Relaxed point defects in MgZnSi2P4 (I-4)

Each is one defect in a periodic cell, named by the atoms that it adds and removes. Nearby atoms may have rearranged, and its site needn't be the most stable one. Unless it was free, the lattice is the bulk crystal's, which may come from another functional.

Mg in place of one P atom (Mg7P23Si12Zn6, charge -1), loosely relaxed in r2SCAN:
48
Lattice="2.7627 -8.2882 -5.2153 2.7627 8.2882 -5.2153 8.2882 -2.7627 5.2153" pbc="T T T"
Zn 5.459 -2.777 -7.913
P 6.85 -1.298 -6.73
P 4.139 1.18 -6.656
P 4.197 -4.3 -6.548
Si 5.71 0.138 -5.488
Si 5.527 -5.525 -5.195
Mg 2.812 -2.691 -5.177
Mg 8.202 -2.668 -5.157
Mg 2.779 2.681 -5.208
Mg 7.824 2.173 -4.73
P 4.308 -6.872 -3.886
P 12.239 -4.196 -3.9
P 4.466 -1.253 -3.886
P 9.859 -1.345 -3.888
P 4.237 4.258 -3.932
P 6.748 -4.206 -3.837
Mg 6.064 0.556 -3.015
Si 11.013 -2.787 -2.663
Zn 8.503 0.1 -2.693
Si 5.584 3.004 -2.657
Si 5.548 -8.322 -2.647
Zn 2.763 -5.503 -2.605
Zn 2.82 0.063 -2.609
Zn 8.224 -5.559 -2.511
Si 5.539 -2.813 -2.542
P 9.622 -9.478 -1.358
P 1.479 -1.515 -1.399
P 7.012 -1.529 -1.362
P 4.17 1.664 -1.363
P 9.601 -3.987 -1.321
P 6.833 -7.071 -1.236
P 4.139 -4.085 -1.207
P 9.693 1.582 -1.243
P 6.944 4.13 -1.238
Si 8.286 -8.28 -0.001
Si 2.75 -2.768 -0.035
Si 8.211 -2.831 0.043
Mg 5.539 0.012 0.041
Si 8.257 2.788 -0.008
P 9.521 -6.922 1.336
P 6.95 -4.248 1.305
P 4.006 -1.441 1.301
P 9.463 -1.463 1.355
P 7.057 1.452 1.374
Si 8.284 -5.509 2.606
Zn 5.552 -2.778 2.599
Si 8.292 0.012 2.608
Mg 8.29 -2.771 5.191

Mg in place of one P atom (Mg7P23Si12Zn6, charge -3), loosely relaxed in r2SCAN:
48
Lattice="2.7627 -8.2882 -5.2153 2.7627 8.2882 -5.2153 8.2882 -2.7627 5.2153" pbc="T T T"
Mg 5.539 0.021 -10.383
Zn 5.476 -2.751 -7.89
P 4.116 1.309 -6.765
P 6.865 -1.246 -6.73
P 4.176 -4.277 -6.542
Si 6.181 0.774 -6.098
Si 5.466 -5.54 -5.184
Mg 8.174 -2.694 -5.178
Mg 2.865 -2.627 -5.175
Mg 2.827 2.683 -5.163
Si 5.542 5.487 -5.179
Mg 8.033 2.281 -4.85
P 12.233 -4.198 -3.908
P 9.852 -1.332 -3.941
P 4.285 -6.837 -3.815
P 6.693 -4.2 -3.829
P 4.272 4.231 -3.836
P 4.392 -1.356 -3.694
Mg 6.065 0.453 -3.57
Zn 8.493 0.231 -2.815
Si 5.556 -8.322 -2.669
Zn 2.78 -5.395 -2.66
Si 11.025 -2.741 -2.695
Zn 8.263 -5.541 -2.583
Si 5.551 2.803 -2.628
Si 5.479 -2.838 -2.455
Zn 2.805 -0.028 -2.499
P 9.642 -3.979 -1.357
P 7.051 -1.548 -1.419
P 9.649 -9.505 -1.34
P 6.924 -7.068 -1.309
P 1.441 -1.54 -1.272
P 4.109 1.638 -1.291
P 6.918 4.051 -1.272
P 9.716 1.547 -1.248
P 4.152 -4.133 -1.125
Mg 5.585 -0.001 -0.092
Si 8.316 -8.256 -0.033
Si 8.246 -2.822 0.002
Si 8.275 2.769 -0.03
P 9.502 -6.825 1.282
P 6.988 -4.205 1.333
P 4.075 -1.429 1.275
P 7.084 1.416 1.337
P 9.501 -1.498 1.375
Si 8.293 -5.485 2.636
Zn 5.535 -2.787 2.593
Si 8.315 -0.01 2.612

Mg in place of one P atom (Mg7P23Si12Zn6, charge +2, atomic moments summing to 0.5 μB), loosely relaxed in r2SCAN:
48
Lattice="2.7627 -8.2882 -5.2153 2.7627 8.2882 -5.2153 8.2882 -2.7627 5.2153" pbc="T T T"
Zn 5.502 -2.808 -7.916
P 6.909 -1.311 -6.728
P 4.221 -4.283 -6.569
P 4.208 1.205 -6.616
Si 5.653 -0.039 -5.453
Mg 2.791 2.75 -5.256
Si 5.515 -5.506 -5.204
Mg 8.239 -2.728 -5.195
Mg 8.043 2.582 -5.046
P 9.918 -1.396 -3.951
P 4.322 4.227 -3.976
P 4.317 -6.867 -3.907
P 6.769 -4.212 -3.87
P 12.313 -4.198 -3.918
P 4.402 -1.296 -3.929
Mg 6.041 0.49 -2.927
Si 5.555 -8.295 -2.666
Zn 2.77 -5.516 -2.655
Zn 2.782 0.061 -2.676
Si 5.534 -2.818 -2.637
Si 11.095 -2.81 -2.64
Zn 8.243 -5.529 -2.533
Si 5.539 3.036 -2.547
Zn 8.759 -0.243 -2.371
P 9.635 -9.457 -1.385
P 9.611 -3.946 -1.357
P 1.46 -1.491 -1.423
P 6.921 -1.489 -1.379
P 4.153 1.644 -1.391
P 9.636 1.629 -1.37
P 6.87 -7.063 -1.28
P 4.101 -4.007 -1.327
P 7.013 4.124 -1.301
Si 2.772 -2.71 -0.075
Si 8.312 -8.254 -0.037
Mg 11.046 -5.493 -0.022
Si 8.29 -2.742 -0.006
Si 8.267 2.801 0.007
Mg 5.508 0.068 0.104
P 9.516 -6.933 1.323
P 7.008 -4.114 1.266
P 4 -1.427 1.301
P 9.492 -1.386 1.313
P 7.071 1.485 1.372
Si 8.313 -5.47 2.531
Zn 5.576 -2.708 2.565
Si 8.302 0.046 2.599
Mg 8.298 -2.736 5.157

Mg in place of one P atom (Mg7P23Si12Zn6, charge +4, atomic moments summing to 0.4 μB), loosely relaxed in r2SCAN:
48
Lattice="2.7627 -8.2882 -5.2153 2.7627 8.2882 -5.2153 8.2882 -2.7627 5.2153" pbc="T T T"
Zn 5.46 -2.818 -7.878
P 6.956 -1.321 -6.682
P 4.221 1.211 -6.649
P 4.222 -4.297 -6.546
Si 5.395 -0.308 -5.593
Si 5.498 -5.504 -5.17
Mg 8.278 -2.796 -5.182
P 9.927 -1.409 -3.97
P 4.306 4.248 -3.976
P 4.299 -6.876 -3.906
P 6.777 -4.233 -3.856
P 12.321 -4.21 -3.924
P 4.356 -1.302 -3.881
Mg 5.978 0.457 -2.881
Si 5.555 -8.26 -2.668
Zn 2.8 -5.496 -2.667
Si 11.083 -2.83 -2.665
Zn 2.707 0.096 -2.662
Si 5.549 -2.843 -2.624
Zn 8.27 -5.534 -2.532
Zn 8.747 -0.259 -2.397
Si 5.403 3.132 -2.443
P 9.656 -9.448 -1.369
P 9.613 -3.935 -1.362
P 1.464 -1.493 -1.412
P 6.917 -1.488 -1.384
P 4.141 1.619 -1.377
P 9.627 1.622 -1.415
P 7.068 4.065 -1.376
P 6.901 -7.077 -1.288
P 4.087 -3.99 -1.331
Si 2.786 -2.677 -0.06
Mg 11.071 0.01 -0.075
Si 8.327 -8.261 -0.034
Mg 5.535 -5.491 0.042
Mg 10.994 -5.526 -0.043
Si 8.327 -2.702 -0.009
Si 8.288 2.757 0.012
Mg 5.525 0.053 0.139
P 9.51 -6.952 1.348
P 7.08 -4.031 1.311
P 3.993 -1.417 1.333
P 9.517 -1.34 1.294
P 7.076 1.485 1.382
Si 8.328 -5.463 2.538
Zn 5.6 -2.651 2.568
Si 8.306 0.048 2.599
Mg 8.292 -2.748 5.15

Mg in place of one Si atom (Mg7P24Si11Zn6, charge -2), relaxed in r2SCAN:
48
Lattice="2.7627 -8.2882 -5.2153 2.7627 8.2882 -5.2153 8.2882 -2.7627 5.2153" pbc="T T T"
Mg 5.524 -0.005 -10.414
Zn 5.575 -2.796 -7.837
Si 8.289 -0.033 -7.82
Zn 5.482 2.764 -7.746
P 6.904 -1.298 -6.566
P 4.201 -4.321 -6.545
P 4.207 1.161 -6.5
Si 5.471 -5.611 -5.185
Mg 8.33 -2.791 -5.151
Si 5.616 -0.065 -5.222
Mg 8.267 2.731 -5.243
P 6.844 1.209 -3.964
P 4.215 4.281 -4.014
P 6.702 -4.223 -3.866
P 4.314 -1.344 -3.89
P 4.243 -6.864 -3.782
P 12.327 -4.21 -3.798
P 9.885 -1.335 -3.834
Zn 8.297 -5.535 -2.634
Si 5.498 -2.778 -2.613
Si 11.095 -2.775 -2.599
Zn 2.735 0.018 -2.635
Zn 8.298 -0.019 -2.646
Mg 5.527 2.769 -2.603
P 9.663 -9.479 -1.356
P 6.98 -7.091 -1.361
P 9.621 -3.972 -1.353
P 1.396 -1.497 -1.419
P 6.939 -1.544 -1.361
P 9.595 1.567 -1.375
P 4.065 -3.949 -1.318
P 3.957 1.447 -1.253
P 7.08 4.089 -1.234
Mg 11.049 0.034 -0.062
Si 8.307 -8.295 -0.001
Mg 11.052 -5.528 -0.009
Si 2.682 -2.711 -0.028
Si 8.273 -2.748 -0.022
Mg 5.492 0.014 0.001
Si 8.337 2.833 0.012
P 7.057 -4.091 1.303
P 3.971 -1.44 1.34
P 9.5 -1.397 1.297
P 7.095 1.449 1.308
P 9.505 -6.947 1.35
Si 8.259 -5.517 2.588
Zn 5.545 -2.75 2.64
Si 8.306 0.033 2.586

Mg in place of one Si atom (Mg7P24Si11Zn6, charge -1, atomic moments summing to 0.5 μB), relaxed in r2SCAN:
48
Lattice="2.7627 -8.2882 -5.2153 2.7627 8.2882 -5.2153 8.2882 -2.7627 5.2153" pbc="T T T"
Mg 5.526 0.002 -10.407
Zn 5.569 -2.802 -7.818
Si 8.284 -0.033 -7.813
Zn 5.484 2.771 -7.752
P 6.915 -1.312 -6.556
P 4.203 -4.318 -6.54
P 4.221 1.159 -6.512
Si 5.462 -5.607 -5.167
Mg 8.335 -2.818 -5.154
Si 5.61 -0.076 -5.228
P 4.176 4.299 -4.065
P 6.866 1.214 -3.993
P 6.71 -4.23 -3.864
P 4.314 -1.335 -3.886
P 4.241 -6.868 -3.773
P 12.337 -4.202 -3.787
P 9.883 -1.35 -3.84
Zn 8.299 -5.534 -2.624
Si 5.508 -2.771 -2.625
Si 11.093 -2.78 -2.586
Zn 2.737 0.019 -2.633
Zn 8.292 -0.033 -2.625
Mg 5.519 2.764 -2.603
P 6.981 -7.095 -1.363
P 1.386 -1.488 -1.42
P 6.938 -1.547 -1.353
P 9.581 1.58 -1.372
P 9.665 -9.476 -1.343
P 9.621 -3.973 -1.345
P 4.066 -3.936 -1.337
P 3.944 1.459 -1.257
P 7.11 4.078 -1.268
Mg 5.512 -5.534 -0.059
Mg 11.029 -0.022 -0.078
Si 8.301 -8.294 0.002
Mg 11.049 -5.526 0.002
Si 8.274 -2.755 -0.014
Si 2.703 -2.693 -0.047
Mg 5.498 0.016 -0.003
Si 8.341 2.835 0.046
P 7.043 -4.089 1.301
P 3.973 -1.438 1.344
P 9.489 -1.4 1.308
P 7.093 1.449 1.314
P 9.498 -6.951 1.357
Si 8.259 -5.51 2.582
Zn 5.57 -2.73 2.638
Si 8.302 0.034 2.599

Zn in place of one P atom (Mg6P23Si12Zn7, charge +1), loosely relaxed in r2SCAN:
48
Lattice="2.7627 -8.2882 -5.2153 2.7627 8.2882 -5.2153 8.2882 -2.7627 5.2153" pbc="T T T"
Zn 5.477 -2.884 -7.9
Si 8.284 -0.059 -7.863
Zn 5.479 2.725 -7.808
P 6.891 -1.399 -6.719
P 4.173 1.141 -6.568
P 4.143 -4.285 -6.512
Si 5.618 -0.16 -5.438
Si 5.447 -5.514 -5.153
Si 11.06 -0.011 -5.21
Mg 2.767 2.707 -5.219
Mg 8.277 2.731 -5.211
Si 5.509 5.51 -5.211
Mg 8.215 -2.75 -5.12
Mg 2.753 -2.707 -5.148
P 12.274 -4.225 -3.868
P 9.867 -1.378 -3.882
P 4.323 4.127 -3.904
P 4.266 -6.893 -3.844
P 6.705 -4.217 -3.817
P 4.379 -1.266 -3.85
Zn 6.336 1.135 -3.676
Zn 8.24 -5.552 -2.554
Si 5.508 -2.778 -2.596
Si 11.044 -2.828 -2.605
Zn 2.77 0.052 -2.589
Zn 8.277 5.552 -2.59
Zn 8.568 -0.175 -2.391
Si 5.518 2.901 -2.407
P 1.442 -1.55 -1.358
P 9.62 -9.506 -1.333
P 6.899 -7.135 -1.306
P 4.069 -4.008 -1.32
P 9.582 -3.985 -1.317
P 6.919 -1.516 -1.335
P 4.046 1.62 -1.27
P 9.607 1.595 -1.324
P 6.965 4.104 -1.22
Si 8.269 -2.745 0.024
Mg 5.486 0.044 0.006
Si 8.242 2.782 0.042
Mg 11.041 5.502 -0.007
P 3.995 -1.447 1.311
P 9.493 -6.957 1.36
P 7.029 -4.097 1.353
P 9.48 -1.412 1.373
P 7.035 1.432 1.368
Si 8.291 -5.513 2.594
Si 8.262 0.02 2.636

Zn in place of one P atom (Mg6P23Si12Zn7, charge +3), loosely relaxed in r2SCAN:
48
Lattice="2.7627 -8.2882 -5.2153 2.7627 8.2882 -5.2153 8.2882 -2.7627 5.2153" pbc="T T T"
Zn 5.484 -2.829 -7.892
P 6.972 -1.323 -6.685
P 4.233 1.212 -6.622
P 4.206 -4.28 -6.547
Si 5.448 -0.284 -5.548
Si 5.508 -5.501 -5.195
Mg 8.305 -2.792 -5.181
Mg 8.193 2.676 -5.038
P 4.338 4.203 -3.963
P 4.313 -6.867 -3.904
P 6.774 -4.221 -3.871
P 12.304 -4.198 -3.907
P 9.905 -1.374 -3.941
P 4.401 -1.263 -3.836
Zn 6.124 0.621 -3.224
Si 5.575 -8.257 -2.665
Zn 2.807 -5.494 -2.655
Si 5.565 -2.841 -2.608
Si 11.072 -2.806 -2.637
Zn 2.698 0.083 -2.637
Zn 8.266 -5.525 -2.538
Zn 8.617 -0.148 -2.483
Si 5.467 2.973 -2.498
P 9.643 -9.457 -1.356
P 1.467 -1.512 -1.388
P 6.916 -1.469 -1.41
P 4.104 1.599 -1.388
P 9.633 1.612 -1.385
P 7.024 4.037 -1.361
P 6.896 -7.051 -1.27
P 4.12 -4.013 -1.303
P 9.612 -3.93 -1.341
Mg 11.061 -0.011 -0.052
Si 8.321 -8.256 -0.02
Mg 11.016 -5.492 -0.006
Si 2.8 -2.706 -0.042
Si 8.294 -2.698 -0.017
Mg 5.518 0.058 0.032
Si 8.279 2.768 0.016
P 7.054 -4.058 1.307
P 4.017 -1.408 1.323
P 9.493 -1.361 1.314
P 9.518 -6.937 1.353
P 7.055 1.474 1.366
Si 8.321 -5.468 2.557
Zn 5.578 -2.685 2.589
Si 8.285 0.048 2.604
Mg 8.298 -2.748 5.168

Zn in place of one P atom (Mg6P23Si12Zn7, charge -1), loosely relaxed in r2SCAN:
48
Lattice="2.7627 -8.2882 -5.2153 2.7627 8.2882 -5.2153 8.2882 -2.7627 5.2153" pbc="T T T"
Zn 5.471 -2.792 -7.937
P 6.865 -1.294 -6.752
P 4.129 1.186 -6.683
P 4.159 -4.245 -6.531
Si 5.67 0.107 -5.525
Si 5.474 -5.474 -5.168
Mg 8.238 -2.697 -5.215
Mg 2.789 2.687 -5.214
Si 5.533 5.5 -5.229
Mg 2.896 -2.586 -5.091
Mg 8.1 2.402 -4.985
P 4.288 -6.857 -3.87
P 12.243 -4.199 -3.936
P 9.848 -1.326 -3.916
P 4.272 4.206 -3.917
P 6.745 -4.168 -3.846
P 4.578 -1.094 -3.785
Zn 6.406 0.946 -3.533
Si 5.56 -8.317 -2.682
Si 11.012 -2.784 -2.697
Zn 8.4 0.034 -2.658
Zn 2.752 -5.498 -2.612
Zn 8.276 -5.53 -2.573
Zn 2.808 0.069 -2.565
Si 11.06 2.748 -2.601
Si 5.465 2.832 -2.575
Si 5.587 -2.754 -2.544
P 9.637 -9.499 -1.368
P 1.482 -1.55 -1.383
P 6.921 -7.089 -1.328
P 4.151 -4.047 -1.26
P 9.65 -3.997 -1.323
P 7.056 -1.549 -1.328
P 9.678 1.54 -1.292
P 4.05 1.651 -1.27
P 6.925 4.043 -1.311
Mg 5.549 0.025 -0.096
Si 8.317 -8.284 -0.02
Si 8.272 -2.822 0.038
Mg 0.021 -0.013 -0.033
Si 8.265 2.766 -0.042
P 9.545 -6.904 1.311
P 7.018 -4.207 1.327
P 4.032 -1.43 1.271
P 7.052 1.436 1.322
P 9.496 -1.451 1.376
Zn 5.532 -2.784 2.586
Si 8.284 0.03 2.603

Zn in place of one P atom (Mg6P23Si12Zn7, charge -3), loosely relaxed in r2SCAN:
48
Lattice="2.7627 -8.2882 -5.2153 2.7627 8.2882 -5.2153 8.2882 -2.7627 5.2153" pbc="T T T"
Zn 5.505 -2.758 -7.884
Zn 5.505 2.751 -7.758
P 4.128 -4.259 -6.575
P 6.849 -1.263 -6.647
P 4.146 1.151 -6.594
Si 5.572 0.016 -5.294
Si 5.429 -5.502 -5.214
Mg 8.233 -2.717 -5.171
Mg 2.847 2.711 -5.146
Mg 8.205 2.54 -4.934
P 4.264 -6.87 -3.853
P 6.684 -4.187 -3.879
P 12.268 -4.204 -3.905
P 4.311 -1.332 -3.905
P 9.858 -1.345 -3.898
P 4.32 4.256 -3.86
Zn 6.579 1.1 -3.584
Zn 8.243 -5.538 -2.664
Si 11.031 -2.789 -2.674
Zn 8.462 0.114 -2.693
Si 5.54 -8.312 -2.643
Si 5.521 -2.76 -2.592
Zn 2.831 0.046 -2.627
Si 11.072 2.758 -2.556
Si 5.582 2.851 -2.602
P 9.647 -9.486 -1.363
P 9.6 -4.002 -1.399
P 1.512 -1.547 -1.356
P 7.039 -1.531 -1.405
P 6.924 -7.055 -1.348
P 4.179 -4.066 -1.25
P 4.053 1.695 -1.341
P 6.956 4.074 -1.265
P 9.71 1.539 -1.229
Mg 5.556 0.073 -0.211
Si 8.286 -8.285 -0.022
Mg 11.007 -5.491 0.019
Si 2.813 -2.787 0.005
Si 8.26 -2.823 -0.025
Si 8.283 2.771 -0.022
P 9.494 -1.463 1.327
P 4.055 -1.39 1.279
P 7.055 1.422 1.298
P 9.497 -6.957 1.356
P 7.097 -4.158 1.357
Si 8.285 0.02 2.549
Zn 5.537 -2.78 2.588
Mg 8.306 -2.789 5.18

Zn in place of one P atom (Mg6P23Si12Zn7, charge +2, atomic moments summing to 0.5 μB), relaxed in r2SCAN:
48
Lattice="2.7627 -8.2882 -5.2153 2.7627 8.2882 -5.2153 8.2882 -2.7627 5.2153" pbc="T T T"
Zn 5.483 -2.861 -7.893
P 6.937 -1.361 -6.721
P 4.217 1.183 -6.602
P 4.17 -4.279 -6.535
Si 5.557 -0.203 -5.478
Si 5.478 -5.494 -5.177
Mg 8.267 -2.763 -5.161
Mg 2.752 -2.703 -5.187
Mg 8.261 2.727 -5.172
P 4.294 -6.874 -3.883
P 6.744 -4.206 -3.851
P 12.307 -4.215 -3.901
P 9.903 -1.382 -3.919
P 4.391 -1.257 -3.853
P 4.338 4.168 -3.942
Zn 6.308 0.938 -3.514
Si 5.553 -8.302 -2.671
Zn 2.767 -5.523 -2.634
Zn 8.265 -5.533 -2.562
Si 5.542 -2.788 -2.616
Si 11.081 -2.82 -2.627
Zn 2.754 0.072 -2.622
Zn 8.619 -0.181 -2.43
Si 5.48 2.949 -2.444
P 9.636 -9.475 -1.356
P 1.458 -1.524 -1.388
P 6.931 -1.483 -1.381
P 9.627 1.608 -1.373
P 6.911 -7.097 -1.309
P 4.1 -3.995 -1.329
P 9.607 -3.954 -1.342
P 4.07 1.62 -1.323
P 7.008 4.074 -1.3
Si 8.317 -8.273 -0.015
Si 2.777 -2.734 -0.032
Si 8.29 -2.715 -0.011
Mg 11.066 -0.028 -0.04
Mg 5.509 0.058 -0.004
Si 8.271 2.773 0.022
P 9.516 -6.942 1.343
P 7.049 -4.07 1.318
P 4.015 -1.422 1.298
P 9.5 -1.385 1.332
P 7.049 1.452 1.353
Si 8.313 -5.486 2.56
Zn 5.55 -2.702 2.591
Si 8.28 0.034 2.606
Mg 8.295 -2.76 5.175

Zn in place of one P atom (Mg6P23Si12Zn7, charge -2, atomic moments summing to 0.3 μB), loosely relaxed in r2SCAN:
48
Lattice="2.7627 -8.2882 -5.2153 2.7627 8.2882 -5.2153 8.2882 -2.7627 5.2153" pbc="T T T"
Zn 5.5 -2.759 -7.892
Si 8.293 -0.038 -7.838
Zn 5.505 2.739 -7.775
P 4.165 -4.281 -6.57
P 6.831 -1.269 -6.644
P 4.151 1.151 -6.587
Si 5.554 -0.004 -5.29
Si 5.462 -5.523 -5.201
Mg 8.233 -2.711 -5.181
Mg 2.83 2.723 -5.184
Mg 8.263 2.59 -5.007
P 6.696 -4.188 -3.87
P 12.254 -4.194 -3.901
P 4.309 -1.362 -3.893
P 9.852 -1.342 -3.893
P 4.299 4.243 -3.876
P 4.283 -6.873 -3.846
Zn 6.622 1.177 -3.677
Si 11.034 -2.771 -2.658
Zn 8.433 0.113 -2.707
Zn 8.265 -5.542 -2.65
Si 5.516 -2.763 -2.583
Zn 2.83 0.043 -2.616
Si 5.548 2.848 -2.598
Si 11.081 2.763 -2.572
P 9.644 -9.501 -1.36
P 6.945 -7.074 -1.354
P 9.607 -3.998 -1.376
P 1.49 -1.529 -1.357
P 7.011 -1.526 -1.391
P 4.146 -4.052 -1.266
P 9.703 1.554 -1.264
P 4.072 1.656 -1.327
P 6.946 4.069 -1.273
Mg 5.541 0.041 -0.127
Si 8.289 -8.302 -0.021
Mg 11.024 -5.519 0.013
Si 2.783 -2.781 -0.004
Si 8.265 -2.783 -0.022
Mg 0.015 -0.016 -0.014
Si 8.291 2.779 -0.03
P 4.021 -1.408 1.294
P 9.502 -1.441 1.33
P 7.079 1.419 1.302
P 9.498 -6.969 1.353
P 7.101 -4.126 1.359
Zn 5.53 -2.771 2.599
Si 8.297 0.004 2.582

Zn in place of one Si atom (Mg6P24Si11Zn7, charge -2), relaxed in r2SCAN:
48
Lattice="2.7627 -8.2882 -5.2153 2.7627 8.2882 -5.2153 8.2882 -2.7627 5.2153" pbc="T T T"
Mg 5.523 -0.007 -10.422
Zn 5.572 -2.785 -7.857
Si 8.293 -0.028 -7.823
Zn 5.504 2.759 -7.776
P 4.197 -4.316 -6.554
P 6.888 -1.266 -6.562
P 4.21 1.176 -6.516
Si 5.498 -5.593 -5.21
Mg 2.767 -2.764 -5.222
Mg 8.327 -2.8 -5.196
Si 5.601 -0.034 -5.201
Mg 8.253 2.728 -5.214
Mg 2.782 2.795 -5.238
Si 5.459 5.545 -5.218
P 6.716 -4.212 -3.874
P 4.309 -1.339 -3.881
P 9.865 -1.338 -3.855
P 6.783 1.271 -3.906
P 4.27 4.232 -3.942
P 4.27 -6.87 -3.819
P 12.301 -4.202 -3.827
Zn 8.281 -0.002 -2.654
Zn 8.296 -5.534 -2.633
Si 5.506 -2.776 -2.616
Si 11.083 -2.766 -2.604
Zn 2.76 0.033 -2.593
Zn 5.526 2.768 -2.604
Si 11.03 2.769 -2.619
Zn 8.279 5.51 -2.565
P 9.646 -9.491 -1.355
P 6.968 -7.082 -1.351
P 9.623 -3.973 -1.351
P 1.41 -1.517 -1.391
P 6.943 -1.547 -1.356
P 9.611 1.552 -1.361
P 4.076 -3.958 -1.324
P 4.03 1.514 -1.301
P 7.014 4.016 -1.291
Si 8.301 -8.294 -0.003
Si 8.276 -2.753 -0.014
Mg 5.49 0.023 -0.017
Si 8.313 2.819 -0.009
P 9.506 -6.949 1.348
P 7.059 -4.094 1.315
P 3.979 -1.436 1.337
P 9.503 -1.411 1.315
P 7.09 1.439 1.311
Si 8.299 0.021 2.589

Zn in place of one Si atom (Mg6P24Si11Zn7, charge -1, atomic moments summing to 0.5 μB), relaxed in r2SCAN:
48
Lattice="2.7627 -8.2882 -5.2153 2.7627 8.2882 -5.2153 8.2882 -2.7627 5.2153" pbc="T T T"
Mg 5.524 -0.001 -10.416
Zn 5.571 -2.803 -7.831
Si 8.288 -0.023 -7.817
Zn 5.5 2.763 -7.779
P 6.896 -1.273 -6.554
P 4.198 -4.319 -6.549
P 4.211 1.178 -6.528
Si 5.487 -5.586 -5.184
Mg 2.763 -2.762 -5.215
Mg 8.328 -2.82 -5.203
Si 5.586 -0.04 -5.211
P 4.265 4.224 -3.972
P 6.723 -4.215 -3.871
P 9.86 -1.352 -3.864
P 4.306 -1.331 -3.879
P 6.789 1.291 -3.939
P 4.264 -6.871 -3.81
P 12.318 -4.203 -3.815
Zn 8.296 -5.531 -2.623
Si 5.513 -2.766 -2.626
Si 11.081 -2.773 -2.597
Zn 2.753 0.022 -2.594
Zn 8.275 -0.008 -2.645
Zn 5.525 2.752 -2.567
Zn 8.307 5.535 -2.575
P 6.972 -7.085 -1.353
P 1.402 -1.517 -1.385
P 6.944 -1.543 -1.356
P 9.592 1.565 -1.364
P 9.648 -9.488 -1.344
P 4.08 -3.952 -1.344
P 9.622 -3.972 -1.347
P 4.002 1.524 -1.308
P 7.048 4.011 -1.325
Si 8.296 -8.294 0
Mg 5.506 -5.537 -0.028
Si 8.278 -2.756 -0.011
Si 2.721 -2.735 -0.017
Mg 5.496 0.025 -0.023
Mg 11.052 -0.004 -0.037
Si 8.317 2.819 0.025
P 7.054 -4.09 1.314
P 3.979 -1.429 1.338
P 9.499 -1.412 1.321
P 7.084 1.44 1.316
P 9.501 -6.953 1.352
Si 8.269 -5.516 2.593
Si 8.294 0.019 2.598

Si in place of one Mg atom (Mg5P24Si13Zn6, charge +2), loosely relaxed in r2SCAN:
48
Lattice="2.7627 -8.2882 -5.2153 2.7627 8.2882 -5.2153 8.2882 -2.7627 5.2153" pbc="T T T"
Zn 5.576 -2.755 -7.799
Si 8.273 -0.078 -7.803
Zn 5.462 2.776 -7.813
P 4.19 -4.302 -6.577
P 6.858 -1.245 -6.497
P 4.203 1.22 -6.543
Si 5.49 -5.556 -5.268
Si 5.513 0.002 -5.19
Si 11.043 -0.031 -5.168
Mg 2.78 2.783 -5.226
Si 5.507 5.554 -5.161
Mg 8.241 -2.846 -5.146
P 4.183 -6.958 -3.937
P 12.403 -4.103 -3.949
P 9.813 -1.354 -3.871
P 4.276 -1.333 -3.863
P 6.747 1.348 -3.884
P 4.303 4.201 -3.859
P 6.647 -4.285 -3.818
Zn 8.308 -5.537 -2.622
Si 5.49 -2.756 -2.609
Si 11.081 -2.71 -2.62
Zn 2.768 0.041 -2.61
Zn 8.263 0.004 -2.626
Si 5.534 2.763 -2.615
Zn 8.294 5.466 -2.621
P 6.993 -7.119 -1.38
P 9.659 -3.989 -1.399
P 4.021 -3.933 -1.362
P 6.953 -1.554 -1.366
P 9.634 1.538 -1.373
P 9.717 -9.61 -1.279
P 1.324 -1.42 -1.264
P 4.112 1.539 -1.339
P 6.951 3.977 -1.325
Mg 5.51 -5.528 -0.061
Si 8.314 -2.76 -0.054
Si 8.34 2.767 -0.053
Si 11.046 -11.041 0.001
Mg 11.049 -5.524 -0.015
Mg 5.576 0.027 0.004
P 9.498 -6.925 1.343
P 7.066 -4.089 1.273
P 9.534 -1.441 1.302
P 4.011 -1.418 1.357
P 7.144 1.457 1.36
Si 8.227 -5.497 2.576
Si 8.365 -0.025 2.579

Si in place of one Mg atom (Mg5P24Si13Zn6, charge +1, atomic moments summing to 0.3 μB), loosely relaxed in r2SCAN:
48
Lattice="2.7627 -8.2882 -5.2153 2.7627 8.2882 -5.2153 8.2882 -2.7627 5.2153" pbc="T T T"
Zn 5.581 -2.738 -7.851
Zn 5.474 2.743 -7.862
Si 8.246 -0.055 -7.839
P 4.196 -4.294 -6.604
P 6.851 -1.235 -6.518
P 4.199 1.226 -6.545
Si 5.475 -5.56 -5.279
Mg 8.258 -2.819 -5.175
Si 5.507 -0.004 -5.193
Si 10.993 0.059 -5.202
Mg 2.774 2.771 -5.197
Mg 8.285 2.762 -5.207
Si 5.582 5.484 -5.187
P 4.155 -6.988 -3.995
P 12.409 -4.069 -3.972
P 6.664 -4.27 -3.869
P 4.274 -1.348 -3.86
P 9.814 -1.32 -3.885
P 6.739 1.329 -3.861
P 4.334 4.184 -3.86
Zn 8.288 -5.527 -2.634
Si 5.499 -2.788 -2.615
Si 11.084 -2.697 -2.644
Zn 2.756 0.001 -2.588
Zn 8.268 -0.004 -2.603
Si 5.534 2.752 -2.599
Zn 8.32 5.522 -2.568
P 6.91 -7.05 -1.397
P 4.085 -4.025 -1.369
P 9.652 -3.977 -1.408
P 6.945 -1.571 -1.356
P 9.643 1.541 -1.354
P 4.101 1.528 -1.336
P 6.965 3.975 -1.327
P 9.663 -9.523 -1.206
P 1.409 -1.5 -1.203
Mg 11.042 -5.526 -0.029
Si 8.309 -2.769 -0.033
Mg 5.563 0.014 0.012
Si 8.345 2.775 -0.038
P 7.079 -4.075 1.339
P 9.519 -1.449 1.338
P 9.487 -6.907 1.354
P 4.015 -1.435 1.369
P 7.134 1.457 1.359
Si 8.272 -5.485 2.624
Si 8.323 -0.026 2.606
Si 8.273 -2.77 5.1
